Relaxed structures: P41212 SiO2(001) on P2/c ScTaO4(110)

3 cells of SiO2(001) on 2 of ScTaO4(110), with [100] along [001]; the film is strained by +3.3% and −0.1% in the plane and −0.9% along its normal. The learned potential PET-MAD placed the film on the substrate, for up to three pairs of terminations. DFT then relaxed up to 6 Å on each side of the interface, with the rest of the substrate held and the rest of the film rigid, and the same atoms of each slab alone.

The interface (146 O, 20 Sc, 33 Si and 20 Ta atoms), relaxed in r2SCAN+rVV10:
219
Lattice="5.1084 0 0 -0.2442 14.8684 0 0 0 51.2" pbc="T T F"
O 1.364 0.898 6.577
O 1.822 4.347 6.641
O 1.242 8.332 6.577
O 1.7 11.781 6.641
Sc 1.596 6.354 7.211
Sc 1.474 13.788 7.211
Ta 1.345 2.64 7.321
Ta 1.222 10.075 7.321
O 4.725 3.022 7.734
O 4.603 10.456 7.734
O 3.352 6.916 7.832
O 3.229 14.351 7.832
O 2.232 2.359 8.956
O 0.611 6.033 8.969
O 2.11 9.793 8.956
O 0.489 13.467 8.969
Sc 4.025 3.192 9.605
Ta 4.027 6.923 9.557
Sc 3.903 10.627 9.605
Ta 3.905 14.357 9.557
O 4.88 1.213 9.805
O 3.115 5.03 9.84
O 4.758 8.648 9.805
O 2.993 12.464 9.84
O 2.382 7.325 10.61
O 2.26 14.759 10.61
O 0.668 3.717 10.656
O 0.546 11.152 10.656
Sc 1.496 1.682 10.87
Ta 1.472 5.409 10.871
Sc 1.373 9.116 10.87
Ta 1.349 12.844 10.871
O 4.951 6.382 11.401
O 4.829 13.817 11.401
O 3.219 2.675 11.525
O 3.097 10.109 11.525
O 2.223 5.328 12.599
O 2.101 12.762 12.599
O 0.537 1.627 12.699
O 0.415 9.061 12.699
Ta 4.014 2.616 13.235
Sc 3.953 6.332 13.235
Ta 3.892 10.05 13.235
Sc 3.831 13.766 13.235
O 4.777 4.335 13.439
O 4.655 11.769 13.439
O 3.092 0.713 13.472
O 2.97 8.148 13.472
O 2.383 2.98 14.298
O 0.575 6.793 14.331
O 2.261 10.414 14.298
O 0.453 14.227 14.331
Ta 1.46 1.078 14.536
Sc 1.399 4.796 14.535
Ta 1.338 8.512 14.536
Sc 1.277 12.23 14.535
O 4.937 2.066 15.071
O 4.815 9.5 15.071
O 3.13 5.8 15.171
O 3.007 13.234 15.171
O 2.223 0.995 16.265
O 2.101 8.429 16.265
O 0.415 4.729 16.365
O 0.293 12.163 16.365
Sc 3.953 1.999 16.901
Ta 3.892 5.717 16.9
Sc 3.831 9.433 16.901
Ta 3.77 13.151 16.9
O 4.777 0.002 17.105
O 2.97 3.815 17.138
O 4.655 7.436 17.105
O 2.847 11.249 17.138
O 0.575 2.46 17.997
O 2.261 6.082 17.964
O 0.453 9.895 17.997
O 2.139 13.516 17.964
Sc 1.399 0.463 18.201
Ta 1.338 4.179 18.201
Sc 1.277 7.897 18.201
Ta 1.216 11.614 18.201
O 4.815 5.168 18.737
O 4.693 12.602 18.737
O 3.129 1.467 18.837
O 3.007 8.901 18.837
O 2.091 4.111 19.935
O 1.988 11.547 19.913
O 0.402 0.357 19.999
O 0.285 7.83 20.067
Ta 3.918 1.365 20.544
Sc 3.711 12.56 20.538
Sc 3.838 5.107 20.553
Ta 3.755 8.8 20.574
O 4.644 3.118 20.761
O 2.828 6.895 20.814
O 4.538 10.494 20.782
O 2.728 14.347 20.793
O 2.272 1.744 21.584
O 2.13 9.167 21.64
O 0.437 5.558 21.699
Sc 1.207 10.991 21.834
O 0.251 12.979 21.762
Sc 1.264 3.514 21.861
Ta 1.211 7.271 21.909
Ta 1.125 14.713 21.931
O 4.893 0.929 22.379
O 2.899 11.988 22.431
O 2.973 4.632 22.511
O 4.626 8.145 22.519
O 1.972 14.599 23.528
O 1.926 7.257 23.647
O 0.286 3.577 23.677
O 0.399 10.959 23.654
Ta 4.118 12.139 23.869
Ta 3.719 4.062 24.112
Sc 3.86 0.692 24.164
O 2.805 2.534 24.296
Sc 3.708 7.733 24.318
O 4.596 13.812 24.346
O 3.807 5.766 25.276
O 3.313 11.452 25.415
O 3.813 8.922 25.828
O 4.418 1.169 25.952
Si 3.8 10.376 26.54
O 3.975 3.675 26.673
Si 4.027 5.3 26.855
Si 3.9 2.039 27.148
O 0.151 10.818 27.12
O 0.328 5.911 27.317
O 2.369 1.749 27.618
O 2.746 10.54 27.749
O 2.881 5.864 27.814
Si 1.244 10.688 28.306
O 4.903 1.75 28.384
Si 1.423 5.723 28.497
Si 1.282 1.171 28.677
O 1.13 14.44 28.863
O 1.189 4.229 29.049
O 0.941 9.29 29.058
O 1.177 11.904 29.378
O 1.285 6.791 29.687
O 1.58 1.795 30.144
Si 1.366 13.36 30.064
Si 1.432 8.317 30.232
Si 1.587 3.381 30.372
O 3.139 3.724 30.641
O 2.964 8.566 30.694
O 2.84 13.512 30.72
O 0.287 13.586 31.263
O 0.559 3.766 31.539
O 0.429 8.576 31.468
Si 4.096 3.941 31.893
Si 4.015 8.897 31.893
Si 3.933 13.854 31.893
O 3.973 0.524 32.334
O 3.891 5.48 32.334
O 3.81 10.436 32.334
O 3.806 3 33.173
O 3.725 7.956 33.173
O 3.643 12.912 33.173
Si 3.644 1.456 33.611
Si 3.563 6.412 33.611
Si 3.481 11.368 33.611
O 2.118 1.227 34.086
O 2.037 6.183 34.086
O 1.955 11.139 34.086
O 4.673 1.119 34.81
O 4.591 6.075 34.81
O 4.51 11.032 34.81
Si 1.091 0.897 35.289
Si 1.01 5.853 35.289
Si 0.928 10.809 35.289
O 1.213 4.313 35.729
O 1.132 9.269 35.729
O 1.05 14.225 35.729
O 1.381 1.837 36.569
O 1.3 6.793 36.569
O 1.218 11.749 36.569
Si 1.542 3.382 37.007
Si 1.461 8.338 37.007
Si 1.379 13.294 37.007
O 3.068 3.611 37.484
O 2.986 8.567 37.484
O 2.905 13.524 37.484
O 0.514 3.718 38.207
O 0.432 8.674 38.207
O 0.351 13.63 38.207
Si 4.096 3.941 38.685
Si 4.015 8.897 38.685
Si 3.933 13.854 38.685
O 3.973 0.524 39.126
O 3.891 5.48 39.126
O 3.81 10.436 39.126
O 3.825 3.001 39.972
O 3.743 7.957 39.972
O 3.662 12.913 39.972
Si 3.684 1.454 40.413
Si 3.603 6.41 40.413
Si 3.522 11.366 40.413
O 2.186 1.219 40.951
O 2.104 6.175 40.951
O 2.023 11.131 40.951
O 4.739 1.117 41.583
O 4.658 6.073 41.583
O 4.577 11.029 41.583
Si 1.138 0.912 42.13
Si 1.057 5.868 42.13
Si 0.975 10.824 42.13
O 1.293 4.342 42.608
O 1.212 9.298 42.608
O 1.131 14.254 42.608
O 1.313 1.911 43.391
O 1.232 6.867 43.391
O 1.15 11.823 43.391
Si 0.625 3.335 43.677
Si 0.543 8.291 43.677
Si 0.462 13.247 43.677
O 4.6 3.671 44.613
O 4.518 8.627 44.613
O 4.437 13.583 44.613

The strained slab of P41212 SiO2(001) alone (66 O and 33 Si atoms), relaxed in r2SCAN+rVV10:
99
Lattice="5.1084 0 0 -0.2442 14.8684 0 0 0 33.6" pbc="T T F"
O 3.907 3.52 7.8
O 3.722 8.97 8.107
Si 3.937 10.321 8.745
Si 3.897 4.759 8.923
O 0.204 11.128 8.944
Si 3.882 2.39 9.025
O 2.619 5.731 8.98
O 0.04 5.762 8.987
O 2.563 1.475 9.116
O 0.003 1.36 9.166
O 2.802 11.233 9.43
Si 1.333 5.777 9.947
Si 1.318 1.069 10.059
O 3.912 3.611 10.13
Si 1.345 10.947 10.083
O 1.159 14.395 10.542
O 1.211 9.458 10.646
O 1.31 4.405 10.763
O 1.33 6.953 11.056
O 1.116 11.939 11.317
O 1.291 1.897 11.441
Si 1.465 8.37 11.808
Si 1.377 13.443 11.837
Si 1.534 3.399 11.97
O 2.944 8.552 12.432
O 2.885 13.54 12.409
O 3.021 3.52 12.524
O 0.381 8.589 12.999
O 0.332 13.697 13.043
O 0.509 3.724 13.159
Si 4.1 3.932 13.609
Si 4.019 8.889 13.609
Si 3.938 13.845 13.609
O 3.977 0.515 14.05
O 3.895 5.471 14.05
O 3.814 10.427 14.05
O 3.81 2.991 14.888
O 3.729 7.947 14.888
O 3.648 12.903 14.888
Si 3.648 1.447 15.327
Si 3.567 6.403 15.327
Si 3.486 11.359 15.327
O 2.122 1.218 15.802
O 2.041 6.175 15.802
O 1.959 11.131 15.802
O 4.677 1.111 16.526
O 4.596 6.067 16.526
O 4.514 11.023 16.526
Si 1.095 0.888 17.005
Si 1.014 5.844 17.005
Si 0.932 10.8 17.005
O 1.218 4.304 17.445
O 1.136 9.261 17.445
O 1.055 14.217 17.445
O 1.386 1.828 18.285
O 1.304 6.784 18.285
O 1.223 11.74 18.285
Si 1.546 3.373 18.722
Si 1.465 8.33 18.722
Si 1.383 13.286 18.722
O 3.072 3.603 19.2
O 2.99 8.559 19.2
O 2.909 13.515 19.2
O 0.518 3.709 19.922
O 0.437 8.665 19.922
O 0.355 13.621 19.922
Si 4.1 3.932 20.401
Si 4.019 8.889 20.401
Si 3.938 13.845 20.401
O 3.977 0.515 20.842
O 3.895 5.471 20.842
O 3.814 10.427 20.842
O 3.829 2.992 21.688
O 3.748 7.948 21.688
O 3.666 12.904 21.688
Si 3.689 1.445 22.128
Si 3.607 6.401 22.128
Si 3.526 11.357 22.128
O 2.19 1.21 22.666
O 2.109 6.166 22.666
O 2.027 11.123 22.666
O 4.744 1.108 23.299
O 4.662 6.064 23.299
O 4.581 11.02 23.299
Si 1.143 0.903 23.845
Si 1.061 5.859 23.845
Si 0.98 10.815 23.845
O 1.298 4.333 24.323
O 1.216 9.289 24.323
O 1.135 14.246 24.323
O 1.317 1.902 25.107
O 1.236 6.858 25.107
O 1.155 11.815 25.107
Si 0.629 3.326 25.392
Si 0.548 8.282 25.392
Si 0.466 13.238 25.392
O 4.604 3.662 26.329
O 4.522 8.618 26.329
O 4.441 13.574 26.329

The interface (146 O, 20 Sc, 33 Si and 20 Ta atoms), relaxed in r2SCAN+rVV10:
219
Lattice="5.1084 0 0 -0.2442 14.8684 0 0 0 50.4" pbc="T T F"
O 1.364 0.898 6.543
O 1.242 8.332 6.543
O 1.822 4.347 6.606
O 1.7 11.781 6.606
Sc 1.596 6.354 7.176
Sc 1.474 13.788 7.176
Ta 1.345 2.64 7.286
Ta 1.222 10.075 7.286
O 4.725 3.022 7.699
O 4.603 10.456 7.699
O 3.352 6.916 7.797
O 3.229 14.351 7.797
O 2.232 2.359 8.921
O 0.611 6.033 8.934
O 2.11 9.793 8.921
O 0.489 13.467 8.934
Ta 4.027 6.923 9.522
Ta 3.905 14.357 9.522
Sc 4.025 3.192 9.57
Sc 3.903 10.627 9.57
O 4.88 1.213 9.77
O 3.115 5.03 9.805
O 4.758 8.648 9.77
O 2.993 12.464 9.805
O 0.668 3.717 10.622
O 2.382 7.325 10.575
O 0.546 11.152 10.622
O 2.26 14.759 10.575
Sc 1.496 1.682 10.835
Ta 1.472 5.409 10.837
Sc 1.373 9.116 10.835
Ta 1.349 12.844 10.837
O 4.951 6.382 11.366
O 4.829 13.817 11.366
O 3.219 2.675 11.49
O 3.097 10.109 11.49
O 2.223 5.328 12.564
O 2.101 12.762 12.564
O 0.537 1.627 12.664
O 0.415 9.061 12.664
Ta 4.014 2.616 13.2
Sc 3.953 6.332 13.201
Ta 3.892 10.05 13.2
Sc 3.831 13.766 13.201
O 3.092 0.713 13.438
O 4.777 4.335 13.405
O 2.97 8.148 13.438
O 4.655 11.769 13.405
O 2.383 2.98 14.263
O 0.575 6.793 14.296
O 2.261 10.414 14.263
O 0.453 14.227 14.296
Ta 1.46 1.078 14.501
Sc 1.399 4.796 14.5
Ta 1.338 8.512 14.501
Sc 1.277 12.23 14.5
O 4.937 2.066 15.037
O 4.815 9.5 15.037
O 3.13 5.8 15.137
O 3.007 13.234 15.137
O 2.223 0.995 16.23
O 2.101 8.429 16.23
O 0.415 4.729 16.33
O 0.293 12.163 16.33
Sc 3.953 1.999 16.866
Ta 3.892 5.717 16.866
Sc 3.831 9.433 16.866
Ta 3.77 13.151 16.866
O 4.777 0.002 17.07
O 2.97 3.815 17.103
O 4.655 7.436 17.07
O 2.847 11.249 17.103
O 2.261 6.082 17.929
O 2.139 13.516 17.929
O 0.575 2.46 17.962
O 0.453 9.895 17.962
Sc 1.399 0.463 18.166
Ta 1.338 4.179 18.167
Sc 1.277 7.897 18.166
Ta 1.216 11.614 18.167
O 4.815 5.168 18.702
O 4.693 12.602 18.702
O 3.129 1.467 18.802
O 3.007 8.901 18.802
O 2.155 4.106 19.86
O 1.916 11.517 19.927
O 0.472 0.446 19.953
O 0.273 7.793 20.085
Ta 3.971 1.434 20.483
Sc 3.822 5.239 20.465
Ta 3.767 8.799 20.543
Sc 3.657 12.457 20.518
O 4.722 3.132 20.641
O 4.491 10.564 20.715
O 2.818 6.97 20.817
O 2.755 14.342 20.754
O 0.255 12.95 21.603
Sc 1.369 3.56 21.736
O 0.397 5.552 21.695
O 2.178 9.213 21.671
O 2.46 1.776 21.773
Ta 1.089 14.606 21.756
Sc 1.038 10.92 21.979
Ta 1.224 7.37 22.121
O 4.896 0.865 22.26
O 3.059 4.577 22.345
O 4.908 8.676 22.477
O 2.825 11.95 22.665
O 2.539 7.206 23.413
O 0.426 3.512 23.521
O 1.686 14.648 23.478
Sc 3.461 1.028 23.64
Ta 4.42 4.963 23.601
O 0.169 6.637 23.901
O 0.306 11.493 23.868
Ta 3.753 12.058 24.305
Sc 3.931 8.111 24.406
O 3.848 13.989 24.772
O 3.352 10.036 24.914
O 3.549 4.76 25.224
O 3.669 1.504 25.466
Si 3.703 0.046 26.15
O 3.546 7.227 26.13
O 3.256 12.02 26.239
Si 3.081 10.438 26.507
Si 3.299 5.703 26.557
O 2.01 14.609 26.779
O 1.589 9.993 26.9
O 1.777 5.383 27.009
O 4.555 14.767 27.287
O 4.168 9.85 27.544
O 4.334 5.143 27.676
Si 0.894 14.549 27.931
Si 0.746 4.855 28.134
Si 0.567 9.644 28.107
O 0.972 3.287 28.461
O 0.896 13.054 28.528
O 0.802 8.116 28.552
O 1.313 0.765 29.115
O 0.859 10.593 29.379
O 1.024 5.664 29.509
Si 1.306 2.282 29.689
Si 1.206 7.225 29.845
Si 1.131 12.13 29.813
O 2.755 7.466 30.243
O 2.783 2.532 30.281
O 2.667 12.31 30.282
O 0.22 2.498 30.88
O 0.112 12.527 30.996
O 0.211 7.597 31.055
Si 3.851 2.809 31.464
Si 3.769 7.765 31.464
Si 3.688 12.721 31.464
O 3.646 4.347 31.905
O 3.564 9.303 31.905
O 3.483 14.259 31.905
O 3.561 1.867 32.743
O 3.479 6.824 32.743
O 3.398 11.78 32.743
Si 3.399 0.323 33.182
Si 3.317 5.279 33.182
Si 3.236 10.235 33.182
O 1.873 0.095 33.657
O 1.791 5.051 33.657
O 1.71 10.007 33.657
O 4.346 4.943 34.381
O 4.265 9.899 34.381
O 4.183 14.855 34.381
Si 0.764 4.72 34.86
Si 0.683 9.677 34.86
Si 0.601 14.633 34.86
O 0.968 3.18 35.3
O 0.886 8.137 35.3
O 0.805 13.093 35.3
O 1.136 0.704 36.14
O 1.054 5.66 36.14
O 0.973 10.617 36.14
Si 1.296 2.25 36.577
Si 1.215 7.206 36.577
Si 1.134 12.162 36.577
O 2.822 2.479 37.055
O 2.741 7.435 37.055
O 2.659 12.391 37.055
O 0.268 2.585 37.777
O 0.187 7.541 37.777
O 0.105 12.498 37.777
Si 3.851 2.809 38.255
Si 3.769 7.765 38.255
Si 3.688 12.721 38.255
O 3.646 4.347 38.697
O 3.564 9.303 38.697
O 3.483 14.259 38.697
O 3.553 1.872 39.54
O 3.471 6.828 39.54
O 3.39 11.784 39.54
Si 3.42 0.322 39.978
Si 3.338 5.278 39.978
Si 3.257 10.234 39.978
O 1.902 0.07 40.469
O 1.821 5.026 40.469
O 1.739 9.982 40.469
O 4.458 0.019 41.174
O 4.377 4.975 41.174
O 4.295 9.931 41.174
Si 0.779 4.748 41.677
Si 0.697 9.704 41.677
Si 0.616 14.66 41.677
O 0.914 3.21 42.157
O 0.833 8.166 42.157
O 0.752 13.122 42.157
O 1.226 0.776 42.91
O 1.145 5.732 42.91
O 1.064 10.688 42.91
Si 1.81 2.257 43.088
Si 1.729 7.213 43.088
Si 1.647 12.169 43.088
O 3.049 2.658 43.856
O 2.968 7.614 43.856
O 2.886 12.57 43.856

The strained slab of P41212 SiO2(001) alone (66 O and 33 Si atoms), relaxed in r2SCAN+rVV10:
99
Lattice="5.1084 0 0 -0.2442 14.8684 0 0 0 33.6" pbc="T T F"
O 3.642 14.192 7.305
Si 3.301 14.217 8.783
O 3.568 7.408 9.181
O 1.99 5.134 9.383
Si 3.381 5.922 9.394
O 3.293 12.534 9.379
O 1.858 14.755 9.355
O 1.908 10.197 9.476
Si 3.249 11.023 9.529
O 4.513 4.87 9.798
O 4.478 10.118 9.88
O 4.337 14.855 9.905
Si 0.707 14.598 10.436
Si 0.867 4.721 10.477
Si 0.788 9.752 10.571
O 1.041 3.213 10.96
O 0.907 8.213 10.966
O 0.778 13.059 11.021
O 1.179 0.7 11.738
O 1.006 5.72 11.746
O 0.971 10.62 11.912
Si 1.306 2.222 12.217
Si 1.208 7.245 12.23
Si 1.131 12.195 12.306
O 2.734 7.43 12.735
O 2.687 12.365 12.727
O 2.802 2.489 12.761
O 0.248 2.572 13.401
O 0.179 7.561 13.43
O 0.129 12.506 13.525
Si 3.853 2.809 13.938
Si 3.772 7.765 13.938
Si 3.69 12.722 13.938
O 3.648 4.348 14.38
O 3.567 9.304 14.38
O 3.485 14.26 14.38
O 3.563 1.868 15.218
O 3.482 6.824 15.218
O 3.4 11.78 15.218
Si 3.401 0.324 15.656
Si 3.32 5.28 15.656
Si 3.239 10.236 15.656
O 1.875 0.095 16.132
O 1.794 5.052 16.132
O 1.712 10.008 16.132
O 4.349 4.944 16.855
O 4.267 9.9 16.855
O 4.186 14.856 16.855
Si 0.767 4.721 17.334
Si 0.685 9.677 17.334
Si 0.604 14.633 17.334
O 0.971 3.181 17.774
O 0.889 8.137 17.774
O 0.808 13.093 17.774
O 1.138 0.705 18.615
O 1.057 5.661 18.615
O 0.976 10.617 18.615
Si 1.299 2.25 19.052
Si 1.218 7.206 19.052
Si 1.136 12.163 19.052
O 2.825 2.479 19.529
O 2.743 7.435 19.529
O 2.662 12.392 19.529
O 0.271 2.586 20.252
O 0.19 7.542 20.252
O 0.108 12.498 20.252
Si 3.853 2.809 20.73
Si 3.772 7.765 20.73
Si 3.69 12.722 20.73
O 3.648 4.348 21.172
O 3.567 9.304 21.172
O 3.485 14.26 21.172
O 3.555 1.873 22.015
O 3.474 6.829 22.015
O 3.393 11.785 22.015
Si 3.422 0.323 22.452
Si 3.341 5.279 22.452
Si 3.259 10.235 22.452
O 1.905 0.07 22.944
O 1.823 5.026 22.944
O 1.742 9.982 22.944
O 4.461 0.02 23.648
O 4.38 4.976 23.648
O 4.298 9.932 23.648
Si 0.781 4.749 24.151
Si 0.7 9.705 24.151
Si 0.618 14.661 24.151
O 0.917 3.211 24.632
O 0.836 8.167 24.632
O 0.754 13.123 24.632
O 1.229 0.777 25.385
O 1.148 5.733 25.385
O 1.066 10.689 25.385
Si 1.813 2.258 25.563
Si 1.732 7.214 25.563
Si 1.65 12.17 25.563
O 3.052 2.658 26.331
O 2.97 7.615 26.331
O 2.889 12.571 26.331
